Relaxed structures from a DFT study of these cases:
- bis(ethylcyclopentadienyl)ruthenium adsorbed on Ru(0001), with a full layer of H in fcc hollows
- the reaction Ru(EtCp)2 → C14H17Ru* + H* (by C-H scission; Ru(EtCp)2 = bis(ethylcyclopentadienyl)ruthenium) on Ru(0001), with a full layer of H in fcc hollows
- the reaction Ru(EtCp)2 → Ru(EtCp)* + EtCp* (Ru(EtCp)2 = bis(ethylcyclopentadienyl)ruthenium) on Ru(0001), with a full layer of H in fcc hollows

They can include metastable forms and reference structures, such as a clean host or a free molecule. Learned potentials proposed many of the starting structures, and made any amorphous part.

A slab (C14H34Ru65), relaxed in r2SCAN+rVV10 with the first 32 atoms held:
113
Lattice="10.788 0 0 -5.394 9.3427 0 0 0 30" pbc="T T F"
Ru 0 1.557 6
Ru 2.697 1.557 6
Ru 5.394 1.557 6
Ru 8.091 1.557 6
Ru -1.348 3.893 6
Ru 1.348 3.893 6
Ru 4.045 3.893 6
Ru 6.743 3.893 6
Ru -2.697 6.228 6
Ru 0 6.228 6
Ru 2.697 6.228 6
Ru 5.394 6.228 6
Ru -4.045 8.564 6
Ru -1.348 8.564 6
Ru 1.348 8.564 6
Ru 4.045 8.564 6
Ru 1.348 0.779 8.126
Ru 4.045 0.779 8.126
Ru 6.743 0.779 8.126
Ru 9.44 0.779 8.126
Ru 0 3.114 8.126
Ru 2.697 3.114 8.126
Ru 5.394 3.114 8.126
Ru 8.091 3.114 8.126
Ru -1.348 5.45 8.126
Ru 1.348 5.45 8.126
Ru 4.045 5.45 8.126
Ru 6.743 5.45 8.126
Ru -2.697 7.786 8.126
Ru 0 7.786 8.126
Ru 2.697 7.786 8.126
Ru 5.394 7.786 8.126
Ru -0.003 1.559 10.234
Ru 2.693 1.559 10.236
Ru 5.391 1.56 10.234
Ru 8.087 1.559 10.236
Ru -1.352 3.894 10.235
Ru 1.345 3.894 10.234
Ru 4.042 3.895 10.236
Ru 6.739 3.895 10.236
Ru -2.7 6.23 10.235
Ru -0.004 6.23 10.235
Ru 2.694 6.23 10.235
Ru 5.39 6.231 10.236
Ru -4.049 8.567 10.235
Ru -1.352 8.567 10.233
Ru 1.345 8.567 10.235
Ru 4.043 8.567 10.234
Ru 1.345 0.781 12.344
Ru 4.045 0.78 12.342
Ru 6.737 0.781 12.344
Ru 9.439 0.78 12.343
Ru -0.002 3.115 12.345
Ru 2.693 3.117 12.345
Ru 5.392 3.115 12.346
Ru 8.088 3.116 12.345
Ru 1.346 5.449 12.341
Ru -1.351 5.45 12.343
Ru 4.043 5.452 12.346
Ru 6.74 5.451 12.345
Ru -2.699 7.787 12.339
Ru -0.004 7.789 12.342
Ru 2.697 7.787 12.339
Ru 5.391 7.788 12.346
H 2.694 0.011 13.367
H 8.088 0.007 13.364
H 10.786 0.001 13.383
H -1.351 2.338 13.38
H 1.346 2.337 13.382
H 4.042 2.34 13.377
H 6.74 2.337 13.383
H -2.697 4.671 13.377
H -0.005 4.672 13.377
H 2.694 4.674 13.381
H 5.392 4.672 13.381
H -1.343 6.997 13.367
H 1.34 7.001 13.355
H 4.045 7.008 13.38
H 6.738 7.012 13.377
H 0.001 9.34 13.381
H -2.23 7.848 15.185
H 2.123 8.094 15.194
H 4.404 0.875 15.516
H 0.877 5.726 15.506
H 8.617 0.791 15.68
H -3.351 5.818 15.653
C 1.858 7.64 16.137
C -1.969 8.297 16.131
C 4.086 0.209 16.306
H -1.831 5.207 16.306
C 1.194 6.386 16.302
H 7.107 1.399 16.358
C 8.148 1.163 16.594
C -2.871 5.434 16.556
H 7.413 4.504 16.822
H 8.66 2.087 16.869
Ru -0.058 7.967 17.146
C -2.22 7.725 17.417
C 2.105 8.205 17.427
C 8.23 0.136 17.717
C 4.248 0.425 17.708
C 1.024 6.162 17.701
C -2.948 6.445 17.694
H 6.787 6.68 17.894
H 3.891 9.239 17.907
H 4.712 1.284 18.169
H 0.553 5.303 18.156
C 1.582 7.284 18.393
C -1.704 8.641 18.39
H 7.842 0.561 18.647
H -2.553 6.008 18.617
H 1.603 7.422 19.464
H -1.731 8.497 19.461

A slab (C14H34Ru65), relaxed in r2SCAN+rVV10 with the first 32 atoms held:
113
Lattice="10.788 0 0 -5.394 9.3427 0 0 0 30" pbc="T T F"
Ru 0 1.557 6
Ru 2.697 1.557 6
Ru 5.394 1.557 6
Ru 8.091 1.557 6
Ru -1.348 3.893 6
Ru 1.348 3.893 6
Ru 4.045 3.893 6
Ru 6.743 3.893 6
Ru -2.697 6.228 6
Ru 0 6.228 6
Ru 2.697 6.228 6
Ru 5.394 6.228 6
Ru -4.045 8.564 6
Ru -1.348 8.564 6
Ru 1.348 8.564 6
Ru 4.045 8.564 6
Ru 1.348 0.779 8.126
Ru 4.045 0.779 8.126
Ru 6.743 0.779 8.126
Ru 9.44 0.779 8.126
Ru 0 3.114 8.126
Ru 2.697 3.114 8.126
Ru 5.394 3.114 8.126
Ru 8.091 3.114 8.126
Ru -1.348 5.45 8.126
Ru 1.348 5.45 8.126
Ru 4.045 5.45 8.126
Ru 6.743 5.45 8.126
Ru -2.697 7.786 8.126
Ru 0 7.786 8.126
Ru 2.697 7.786 8.126
Ru 5.394 7.786 8.126
Ru -0.003 1.559 10.236
Ru 2.693 1.559 10.235
Ru 5.39 1.559 10.235
Ru 8.088 1.559 10.235
Ru -1.351 3.895 10.235
Ru 1.345 3.895 10.235
Ru 4.042 3.894 10.234
Ru 6.739 3.895 10.235
Ru -2.7 6.231 10.236
Ru -0.003 6.23 10.235
Ru 2.693 6.23 10.234
Ru 5.391 6.23 10.235
Ru -4.048 8.567 10.235
Ru -1.352 8.566 10.235
Ru 1.345 8.566 10.234
Ru 4.042 8.566 10.234
Ru 1.346 0.78 12.346
Ru 4.042 0.781 12.345
Ru 6.74 0.78 12.338
Ru 9.437 0.78 12.345
Ru -0.001 3.116 12.344
Ru 2.695 3.116 12.345
Ru 5.391 3.117 12.344
Ru 8.088 3.117 12.343
Ru 4.043 5.449 12.341
Ru -1.351 5.451 12.346
Ru 1.345 5.451 12.343
Ru 6.74 5.451 12.344
Ru -2.7 7.787 12.346
Ru -0.003 7.787 12.344
Ru 2.694 7.789 12.34
Ru 5.393 7.789 12.342
H 0.001 0.002 13.379
H 2.695 0.003 13.382
H 1.346 2.337 13.382
H 4.045 2.335 13.382
H 6.741 2.346 13.372
H 9.436 2.336 13.371
H -2.698 4.675 13.381
H -0.005 4.672 13.381
H 2.695 4.671 13.377
H 5.389 4.673 13.379
H -4.046 7.009 13.378
H -1.351 7.008 13.382
H 1.341 7.015 13.372
H 4.046 7.011 13.362
H -0.013 9.339 13.369
H 2.699 9.337 13.37
H 6.66 0.71 15.139
H 2.866 6.483 15.204
H 9.386 0.724 15.474
H 5.26 6.152 15.604
H 0.242 6.129 15.7
H 8.663 3.121 15.755
H 4.971 7.867 15.896
H -0.381 2.937 15.979
C 6.712 0.645 16.216
C 2.414 6.407 16.18
C 5.354 6.948 16.346
C -1.357 2.676 16.394
C 1.022 6.219 16.442
C 9.254 1.157 16.472
H 6.418 7.085 16.547
H 4.583 0.265 16.795
C 7.905 0.782 16.994
C 5.61 0.413 17.092
H 10.031 0.723 17.108
Ru 1.648 8.124 17.314
H -1.441 3.13 17.384
C 3.112 6.483 17.425
C 4.594 6.599 17.619
C 0.85 6.173 17.859
H 4.966 5.643 18.008
C 6.116 0.402 18.429
C 7.526 0.63 18.366
H -0.087 6.044 18.38
H 4.796 7.34 18.399
C 2.134 6.342 18.463
H 8.2 0.678 19.21
H 5.536 0.245 19.326
H 2.34 6.355 19.523

A slab (C14H34Ru65), relaxed in r2SCAN+rVV10 with the first 32 atoms held:
113
Lattice="10.788 0 0 -5.394 9.3427 0 0 0 30" pbc="T T F"
Ru 0 1.557 6
Ru 2.697 1.557 6
Ru 5.394 1.557 6
Ru 8.091 1.557 6
Ru -1.348 3.893 6
Ru 1.348 3.893 6
Ru 4.045 3.893 6
Ru 6.743 3.893 6
Ru -2.697 6.228 6
Ru 0 6.228 6
Ru 2.697 6.228 6
Ru 5.394 6.228 6
Ru -4.045 8.564 6
Ru -1.348 8.564 6
Ru 1.348 8.564 6
Ru 4.045 8.564 6
Ru 1.348 0.779 8.126
Ru 4.045 0.779 8.126
Ru 6.743 0.779 8.126
Ru 9.44 0.779 8.126
Ru 0 3.114 8.126
Ru 2.697 3.114 8.126
Ru 5.394 3.114 8.126
Ru 8.091 3.114 8.126
Ru -1.348 5.45 8.126
Ru 1.348 5.45 8.126
Ru 4.045 5.45 8.126
Ru 6.743 5.45 8.126
Ru -2.697 7.786 8.126
Ru 0 7.786 8.126
Ru 2.697 7.786 8.126
Ru 5.394 7.786 8.126
Ru -0.003 1.559 10.235
Ru 2.693 1.56 10.236
Ru 5.39 1.559 10.235
Ru 8.088 1.559 10.233
Ru -1.351 3.895 10.234
Ru 1.346 3.895 10.236
Ru 4.042 3.894 10.235
Ru 6.739 3.894 10.234
Ru -2.7 6.231 10.236
Ru -0.002 6.231 10.234
Ru 2.693 6.231 10.233
Ru 5.39 6.231 10.234
Ru -4.049 8.566 10.236
Ru -1.352 8.566 10.236
Ru 1.345 8.566 10.235
Ru 4.042 8.566 10.236
Ru 1.346 0.78 12.345
Ru 4.042 0.781 12.344
Ru 6.741 0.782 12.342
Ru 9.437 0.78 12.343
Ru -0.001 3.115 12.343
Ru 2.695 3.115 12.346
Ru 5.391 3.114 12.343
Ru 8.088 3.113 12.34
Ru -1.349 5.454 12.34
Ru 1.346 5.452 12.346
Ru 4.042 5.452 12.343
Ru 6.74 5.454 12.34
Ru -2.7 7.787 12.346
Ru -0.002 7.785 12.344
Ru 2.694 7.786 12.344
Ru 5.393 7.786 12.344
H -0.002 0.003 13.376
H 2.694 0.002 13.381
H -1.352 2.342 13.371
H 1.343 2.338 13.383
H 4.045 2.336 13.384
H 6.743 2.344 13.379
H -2.693 4.672 13.359
H 0.005 4.672 13.373
H 2.695 4.675 13.38
H 5.38 4.673 13.368
H -4.047 7.008 13.383
H -1.351 7.01 13.381
H 1.345 7.009 13.383
H 4.043 7.003 13.373
H -0.007 9.341 13.371
H 2.692 9.34 13.373
H 6.724 4.455 15.196
H 6.468 0.824 15.351
H 9.226 1.007 15.439
H -1.353 3.671 15.439
H 3.285 7.9 15.697
H -1.142 5.374 15.755
H 5.027 8.185 15.785
C -1.313 4.407 16.248
C 6.872 4.491 16.265
C 4.074 8.375 16.285
C 9.207 0.534 16.428
C 6.62 0.868 16.42
H 0.781 4.002 16.6
C 8.141 4.447 16.927
H 10.01 0.995 17.01
C 7.889 0.801 17.08
H 4.781 4.644 17.051
H 4.536 1.074 17.216
C -0.144 4.098 17.172
C 5.841 4.591 17.247
H 4.1 7.891 17.264
C 5.596 0.999 17.407
Ru 6.923 2.721 17.532
H -0.311 3.164 17.712
H 0.001 4.892 17.908
C 7.879 4.51 18.335
C 7.636 0.896 18.487
C 6.466 4.599 18.532
C 6.226 1.015 18.69
H -2.164 4.492 19.116
H 8.39 0.877 19.26
H 5.961 4.658 19.484
H 5.726 1.108 19.642

A slab (C14H34Ru65), relaxed in r2SCAN+rVV10 with the first 32 atoms held:
113
Lattice="10.788 0 0 -5.394 9.3427 0 0 0 30" pbc="T T F"
Ru 0 1.557 6
Ru 2.697 1.557 6
Ru 5.394 1.557 6
Ru 8.091 1.557 6
Ru -1.348 3.893 6
Ru 1.348 3.893 6
Ru 4.045 3.893 6
Ru 6.743 3.893 6
Ru -2.697 6.228 6
Ru 0 6.228 6
Ru 2.697 6.228 6
Ru 5.394 6.228 6
Ru -4.045 8.564 6
Ru -1.348 8.564 6
Ru 1.348 8.564 6
Ru 4.045 8.564 6
Ru 1.348 0.779 8.126
Ru 4.045 0.779 8.126
Ru 6.743 0.779 8.126
Ru 9.44 0.779 8.126
Ru 0 3.114 8.126
Ru 2.697 3.114 8.126
Ru 5.394 3.114 8.126
Ru 8.091 3.114 8.126
Ru -1.348 5.45 8.126
Ru 1.348 5.45 8.126
Ru 4.045 5.45 8.126
Ru 6.743 5.45 8.126
Ru -2.697 7.786 8.126
Ru 0 7.786 8.126
Ru 2.697 7.786 8.126
Ru 5.394 7.786 8.126
Ru -0.003 1.559 10.237
Ru 2.693 1.558 10.235
Ru 5.39 1.559 10.235
Ru 8.088 1.559 10.236
Ru -1.352 3.895 10.235
Ru 1.345 3.895 10.233
Ru 4.042 3.895 10.233
Ru 6.739 3.895 10.236
Ru -2.7 6.23 10.236
Ru -0.004 6.23 10.235
Ru 2.694 6.23 10.235
Ru 5.391 6.23 10.236
Ru -4.049 8.567 10.234
Ru -1.352 8.566 10.234
Ru 1.345 8.567 10.235
Ru 4.043 8.567 10.235
Ru 1.346 0.779 12.346
Ru 4.043 0.778 12.345
Ru 6.74 0.78 12.346
Ru 9.437 0.78 12.346
Ru -0.003 3.117 12.344
Ru 2.693 3.117 12.339
Ru 5.393 3.116 12.341
Ru 8.088 3.116 12.345
Ru 1.346 5.449 12.342
Ru -1.351 5.451 12.346
Ru 4.044 5.452 12.343
Ru 6.74 5.45 12.346
Ru -2.699 7.788 12.344
Ru -0.005 7.789 12.34
Ru 2.695 7.789 12.339
Ru 5.392 7.788 12.344
H 2.698 0.001 13.382
H 5.391 0.008 13.38
H 8.087 0.007 13.379
H 10.784 0.001 13.382
H -1.348 2.337 13.38
H 1.346 2.338 13.371
H 4.041 2.327 13.367
H 6.738 2.336 13.381
H -2.699 4.675 13.382
H -0.004 4.676 13.38
H 2.687 4.681 13.374
H 5.397 4.675 13.376
H -1.357 7.005 13.376
H 1.344 7 13.358
H 4.053 7.006 13.368
H 6.74 7.009 13.38
H 4.019 3.793 15.145
H 2.568 7.404 15.192
H 1.299 3.841 15.519
H 0.176 7.76 15.532
H 1.969 1.429 15.784
H 5.184 7.713 15.75
H 0.421 6.044 15.85
H 0.234 1.653 16.039
C 3.984 3.863 16.221
C 2.998 7.471 16.18
C 0.046 6.975 16.281
C 1.223 1.891 16.437
C 1.436 3.406 16.514
H -1.026 6.863 16.455
C 4.386 7.633 16.475
H 6.126 4.207 16.769
C 2.8 3.751 17.017
C 5.101 4.079 17.081
H 0.677 3.855 17.162
Ru 3.703 5.737 17.322
H 1.313 1.432 17.424
C 2.269 7.406 17.408
C 0.781 7.323 17.568
C 4.526 7.669 17.895
H 0.42 8.29 17.938
H 0.546 6.594 18.35
C 3.2 3.9 18.383
C 4.615 4.103 18.425
H 5.452 7.778 18.44
C 3.225 7.523 18.468
H 2.539 3.865 19.237
H 5.211 4.25 19.313
H 2.994 7.51 19.523

A slab (C14H34Ru65), relaxed in r2SCAN+rVV10 with the first 32 atoms held:
113
Lattice="10.788 0 0 -5.394 9.3427 0 0 0 30" pbc="T T F"
Ru 0 1.557 6
Ru 2.697 1.557 6
Ru 5.394 1.557 6
Ru 8.091 1.557 6
Ru -1.348 3.893 6
Ru 1.348 3.893 6
Ru 4.045 3.893 6
Ru 6.743 3.893 6
Ru -2.697 6.228 6
Ru 0 6.228 6
Ru 2.697 6.228 6
Ru 5.394 6.228 6
Ru -4.045 8.564 6
Ru -1.348 8.564 6
Ru 1.348 8.564 6
Ru 4.045 8.564 6
Ru 1.348 0.779 8.126
Ru 4.045 0.779 8.126
Ru 6.743 0.779 8.126
Ru 9.44 0.779 8.126
Ru 0 3.114 8.126
Ru 2.697 3.114 8.126
Ru 5.394 3.114 8.126
Ru 8.091 3.114 8.126
Ru -1.348 5.45 8.126
Ru 1.348 5.45 8.126
Ru 4.045 5.45 8.126
Ru 6.743 5.45 8.126
Ru -2.697 7.786 8.126
Ru 0 7.786 8.126
Ru 2.697 7.786 8.126
Ru 5.394 7.786 8.126
Ru -0.003 1.56 10.234
Ru 2.694 1.559 10.235
Ru 5.391 1.559 10.236
Ru 8.087 1.56 10.234
Ru -1.352 3.895 10.235
Ru 1.345 3.895 10.234
Ru 4.043 3.895 10.234
Ru 6.739 3.895 10.235
Ru -2.7 6.231 10.237
Ru -0.004 6.23 10.236
Ru 2.694 6.23 10.235
Ru 5.391 6.23 10.235
Ru -4.048 8.566 10.235
Ru -1.352 8.567 10.235
Ru 1.345 8.566 10.235
Ru 4.043 8.566 10.234
Ru 1.348 0.78 12.34
Ru 4.043 0.78 12.346
Ru 6.74 0.78 12.343
Ru 9.436 0.78 12.34
Ru -0.003 3.118 12.343
Ru 2.695 3.116 12.344
Ru 5.391 3.116 12.345
Ru 8.089 3.116 12.344
Ru 1.346 5.449 12.343
Ru -1.351 5.451 12.345
Ru 4.043 5.451 12.345
Ru 6.74 5.451 12.346
Ru -2.699 7.788 12.345
Ru -0.004 7.789 12.342
Ru 2.695 7.787 12.342
Ru 5.391 7.786 12.341
H -0.003 0.006 13.361
H 2.691 0.003 13.382
H 5.392 0.002 13.381
H 8.095 0.001 13.371
H 1.35 2.341 13.372
H 4.043 2.337 13.381
H 6.74 2.341 13.376
H 9.431 2.34 13.374
H -0.004 4.671 13.381
H 2.696 4.675 13.382
H 5.391 4.674 13.382
H 8.087 4.673 13.382
H -4.043 7.004 13.375
H -1.353 7.007 13.379
H 1.345 7.009 13.363
H 4.044 7.003 13.374
H -0.037 1.55 15.194
H 7.161 0.876 15.361
H 2.685 7.619 15.391
H 5.323 8.068 15.436
H 0.975 5.838 15.743
H 0.188 7.42 15.685
H -3.769 8.321 15.761
C -4.748 8.228 16.25
C 0.032 1.417 16.262
C 0.883 6.799 16.257
C 7.249 0.72 16.427
C 2.245 7.483 16.386
H 6.205 6.102 16.601
C 0.324 0.182 16.926
H 2.93 6.837 16.943
H -0.379 3.474 17.046
C 2.136 8.81 17.062
C -0.147 2.438 17.244
H 0.443 6.623 17.241
C 6.051 7.019 17.173
H 6.899 2.769 17.263
C 7.108 1.723 17.434
Ru 9.124 0.9 17.53
H 5.106 6.93 17.713
H -3.935 7.091 17.911
C 0.315 0.453 18.333
C 0.027 1.84 18.529
C 2.167 9.054 18.474
C 7.3 1.097 18.704
H -4.903 9.074 19.115
H 2.356 8.308 19.232
H -0.052 2.343 19.481
H 7.263 1.587 19.665

A slab (C14H34Ru65), relaxed in r2SCAN+rVV10 with the first 32 atoms held:
113
Lattice="10.788 0 0 -5.394 9.3427 0 0 0 30" pbc="T T F"
Ru 0 1.557 6
Ru 2.697 1.557 6
Ru 5.394 1.557 6
Ru 8.091 1.557 6
Ru -1.348 3.893 6
Ru 1.348 3.893 6
Ru 4.045 3.893 6
Ru 6.743 3.893 6
Ru -2.697 6.228 6
Ru 0 6.228 6
Ru 2.697 6.228 6
Ru 5.394 6.228 6
Ru -4.045 8.564 6
Ru -1.348 8.564 6
Ru 1.348 8.564 6
Ru 4.045 8.564 6
Ru 1.348 0.779 8.126
Ru 4.045 0.779 8.126
Ru 6.743 0.779 8.126
Ru 9.44 0.779 8.126
Ru 0 3.114 8.126
Ru 2.697 3.114 8.126
Ru 5.394 3.114 8.126
Ru 8.091 3.114 8.126
Ru -1.348 5.45 8.126
Ru 1.348 5.45 8.126
Ru 4.045 5.45 8.126
Ru 6.743 5.45 8.126
Ru -2.697 7.786 8.126
Ru 0 7.786 8.126
Ru 2.697 7.786 8.126
Ru 5.394 7.786 8.126
Ru -0.003 1.559 10.237
Ru 2.694 1.559 10.236
Ru 5.391 1.558 10.233
Ru 8.087 1.559 10.235
Ru -1.352 3.895 10.236
Ru 1.345 3.895 10.236
Ru 4.042 3.894 10.236
Ru 6.739 3.895 10.236
Ru -2.7 6.231 10.236
Ru -0.003 6.231 10.233
Ru 2.694 6.231 10.234
Ru 5.392 6.231 10.233
Ru -4.048 8.567 10.235
Ru -1.352 8.566 10.234
Ru 1.345 8.566 10.236
Ru 4.041 8.567 10.234
Ru 1.347 0.781 12.346
Ru 4.044 0.78 12.344
Ru 6.74 0.782 12.346
Ru 9.436 0.78 12.345
Ru -0.002 3.116 12.345
Ru 2.695 3.115 12.344
Ru 5.392 3.115 12.342
Ru 8.088 3.115 12.344
Ru -1.351 5.452 12.345
Ru 1.345 5.453 12.342
Ru 4.044 5.452 12.339
Ru 6.74 5.45 12.34
Ru -2.7 7.787 12.344
Ru -0.003 7.786 12.344
Ru 2.695 7.788 12.345
Ru 5.392 7.788 12.341
H 2.696 0.001 13.381
H 5.391 0.002 13.379
H 8.085 0.002 13.383
H 10.785 -0.001 13.379
H -1.35 2.336 13.381
H 1.342 2.336 13.38
H 4.048 2.332 13.375
H 6.739 2.339 13.38
H -2.684 4.667 13.367
H -0.002 4.674 13.382
H 2.695 4.68 13.362
H 5.381 4.655 13.357
H -4.052 7.029 13.37
H -1.356 7.006 13.382
H 1.347 7.012 13.378
H 4.044 7.015 13.372
H 2.967 3.427 15.305
H 2.509 5.864 15.603
H -3.274 6.035 15.67
H 4.84 6.397 15.666
C 6.77 5.278 15.872
C 5.351 5.469 15.876
H 8.002 3.444 16.241
C 3.257 3.929 16.24
C 7.029 3.907 16.178
C 4.724 4.217 16.186
C 5.773 3.257 16.369
C 2.388 5.163 16.432
H 1.331 4.892 16.477
H 5.629 2.212 16.604
H 3.068 3.202 17.037
H 6.046 8.067 17.105
H 2.652 5.684 17.355
H -0.008 0.213 17.799
Ru 5.99 4.855 17.852
C -4.915 8.609 18.037
H -3.941 8.839 18.473
H 4.017 7.648 18.566
C 5.018 7.78 18.988
H -2.987 6.715 19.172
C 5.581 6.429 19.3
C 6.965 6.065 19.377
C 4.821 5.262 19.642
H 3.744 5.209 19.686
C 7.054 4.69 19.753
H 7.964 4.128 19.892
C 5.726 4.192 19.918
H 4.882 8.332 19.927
H 5.456 3.189 20.207

A slab (C14H34Ru65), relaxed in r2SCAN+rVV10 with the first 32 atoms held:
113
Lattice="10.788 0 0 -5.394 9.3427 0 0 0 30" pbc="T T F"
Ru 0 1.557 6
Ru 2.697 1.557 6
Ru 5.394 1.557 6
Ru 8.091 1.557 6
Ru -1.348 3.893 6
Ru 1.348 3.893 6
Ru 4.045 3.893 6
Ru 6.743 3.893 6
Ru -2.697 6.228 6
Ru 0 6.228 6
Ru 2.697 6.228 6
Ru 5.394 6.228 6
Ru -4.045 8.564 6
Ru -1.348 8.564 6
Ru 1.348 8.564 6
Ru 4.045 8.564 6
Ru 1.348 0.779 8.126
Ru 4.045 0.779 8.126
Ru 6.743 0.779 8.126
Ru 9.44 0.779 8.126
Ru 0 3.114 8.126
Ru 2.697 3.114 8.126
Ru 5.394 3.114 8.126
Ru 8.091 3.114 8.126
Ru -1.348 5.45 8.126
Ru 1.348 5.45 8.126
Ru 4.045 5.45 8.126
Ru 6.743 5.45 8.126
Ru -2.697 7.786 8.126
Ru 0 7.786 8.126
Ru 2.697 7.786 8.126
Ru 5.394 7.786 8.126
Ru 0.001 1.558 10.235
Ru 2.696 1.566 10.241
Ru 5.394 1.562 10.233
Ru 8.085 1.558 10.249
Ru -1.347 3.9 10.245
Ru 4.037 3.899 10.239
Ru 6.736 3.896 10.236
Ru -2.7 6.225 10.23
Ru 2.689 6.222 10.25
Ru 5.388 6.229 10.228
Ru -4.05 8.563 10.224
Ru -1.354 8.569 10.201
Ru 1.351 8.561 10.234
Ru 4.039 8.563 10.236
Ru 1.347 3.904 10.252
Ru 0.007 6.223 10.252
Ru 1.329 0.785 12.321
Ru 4.043 0.78 12.324
Ru 6.747 0.785 12.334
Ru 9.438 0.781 12.349
Ru -0.02 3.092 12.335
Ru 2.704 3.109 12.344
Ru 5.394 3.116 12.343
Ru 8.085 3.116 12.347
Ru -1.377 5.44 12.327
Ru 4.063 5.449 12.341
Ru 6.743 5.452 12.343
Ru -2.697 7.792 12.315
Ru -0.036 7.821 12.313
Ru 2.716 7.813 12.325
Ru 5.385 7.792 12.338
Ru 1.354 5.442 12.539
H -0.086 4.604 13.317
H 2.798 4.637 13.343
H 1.294 7.102 13.259
H 8.096 0.014 13.386
H 1.337 2.312 13.357
H 4.056 2.314 13.37
H 6.731 2.344 13.385
H 9.43 2.334 13.389
H 5.404 4.673 13.383
H 8.066 4.685 13.393
H -4.051 7.021 13.361
H 4.081 7.01 13.365
H 5.4 9.324 13.389
H -1.307 7.031 13.628
H -2.648 9.31 13.572
H 0.004 9.262 13.664
Ru -1.366 8.559 14.544
C 1.329 5.508 14.908
H 0.287 5.802 14.974
H 2.29 7.52 15.223
H 1.174 3.3 15.355
C 2.335 6.451 15.383
C 1.742 4.214 15.455
H -3.087 5.84 15.793
H 4.443 8.382 15.933
H 2.948 1.454 16.046
H -3.861 8.501 16.009
C 2.928 4.378 16.112
C 3.307 5.775 16.071
H 5.404 6.096 16.083
C 3.344 0.463 16.21
C -2.8 8.588 16.192
H -1.449 5.419 16.256
C 4.713 0.126 16.424
C -1.903 7.493 16.398
H 5.537 0.822 16.463
C -2.296 6.058 16.518
C -0.587 8.047 16.544
H 3.508 3.607 16.604
C 4.53 6.35 16.7
H 0.317 7.481 16.719
C 4.458 7.86 16.894
H 3.55 8.135 17.436
H 5.31 8.227 17.468
H 4.699 5.854 17.663
C -2.776 5.729 17.933
H 7.694 4.687 17.999
H -3.621 6.36 18.213
H -1.98 5.89 18.662

A slab (C14H34Ru65), relaxed in r2SCAN+rVV10 with the first 32 atoms held:
113
Lattice="10.788 0 0 -5.394 9.3427 0 0 0 30" pbc="T T F"
Ru 0 1.557 6
Ru 2.697 1.557 6
Ru 5.394 1.557 6
Ru 8.091 1.557 6
Ru -1.348 3.893 6
Ru 1.348 3.893 6
Ru 4.045 3.893 6
Ru 6.743 3.893 6
Ru -2.697 6.228 6
Ru 0 6.228 6
Ru 2.697 6.228 6
Ru 5.394 6.228 6
Ru -4.045 8.564 6
Ru -1.348 8.564 6
Ru 1.348 8.564 6
Ru 4.045 8.564 6
Ru 1.348 0.779 8.126
Ru 4.045 0.779 8.126
Ru 6.743 0.779 8.126
Ru 9.44 0.779 8.126
Ru 0 3.114 8.126
Ru 2.697 3.114 8.126
Ru 5.394 3.114 8.126
Ru 8.091 3.114 8.126
Ru -1.348 5.45 8.126
Ru 1.348 5.45 8.126
Ru 4.045 5.45 8.126
Ru 6.743 5.45 8.126
Ru -2.697 7.786 8.126
Ru 0 7.786 8.126
Ru 2.697 7.786 8.126
Ru 5.394 7.786 8.126
Ru -0.002 1.559 10.228
Ru 2.693 1.56 10.231
Ru 5.392 1.562 10.229
Ru 8.089 1.557 10.221
Ru -1.359 3.9 10.238
Ru 1.345 3.893 10.233
Ru 4.051 3.898 10.236
Ru 6.74 3.913 10.245
Ru -2.709 6.223 10.238
Ru -0.007 6.225 10.239
Ru 2.696 6.228 10.229
Ru 5.407 6.221 10.241
Ru -4.046 8.558 10.24
Ru -1.358 8.563 10.239
Ru 1.348 8.567 10.209
Ru 4.041 8.568 10.22
Ru 1.345 0.785 12.337
Ru 4.042 0.783 12.339
Ru 6.74 0.775 12.328
Ru 9.434 0.776 12.335
Ru 0.001 3.114 12.341
Ru 2.693 3.115 12.338
Ru 5.376 3.098 12.334
Ru 8.099 3.081 12.328
Ru 1.349 5.448 12.341
Ru 4.022 5.446 12.332
Ru 0.021 7.8 12.326
Ru 2.691 7.789 12.329
Ru 5.37 7.812 12.327
Ru -1.315 5.435 12.368
Ru -2.698 7.825 12.361
Ru 6.729 5.446 12.754
H 2.695 0.044 13.382
H 5.399 -0.001 13.375
H 10.777 0.006 13.375
H 1.343 2.339 13.376
H 4.039 2.327 13.382
H 6.738 2.323 13.364
H 9.442 2.323 13.378
H 8.144 4.485 13.384
H 5.271 4.599 13.373
H 0.028 4.653 13.399
H 2.689 4.672 13.382
H -2.642 6.256 13.372
H 1.35 7.019 13.377
H 4.026 7.016 13.356
H -1.193 7.073 13.37
H 6.599 7.152 13.395
H 2.692 9.341 13.371
C 6.562 5.354 14.847
H -1.604 8.494 15.236
H 5.192 7.065 15.309
H 7.705 3.507 15.415
H -0.253 6.185 15.549
H 2.371 1.04 15.697
C 7.052 4.316 15.709
C 5.725 6.193 15.659
H -4.39 9.282 15.846
C -1.614 7.872 16.117
C -0.894 6.651 16.283
C 1.613 0.666 16.389
Ru -3.043 6.22 16.498
H 0.979 1.511 16.666
C 6.51 4.515 17.017
C 5.674 5.677 16.99
H 3.48 7.461 16.989
C -2.335 8.149 17.32
C 2.25 0.029 17.617
C -1.161 6.162 17.597
H 4.919 8.292 17.578
C 4.174 7.535 17.829
H 6.691 3.891 17.881
H -0.764 5.257 18.031
H 2.903 0.763 18.106
C 4.831 6.191 18.116
C -2.049 7.085 18.233
H 4.051 5.447 18.323
H -3.91 9.114 18.355
H 3.609 7.884 18.694
H 5.437 6.25 19.026
H -2.444 6.998 19.235
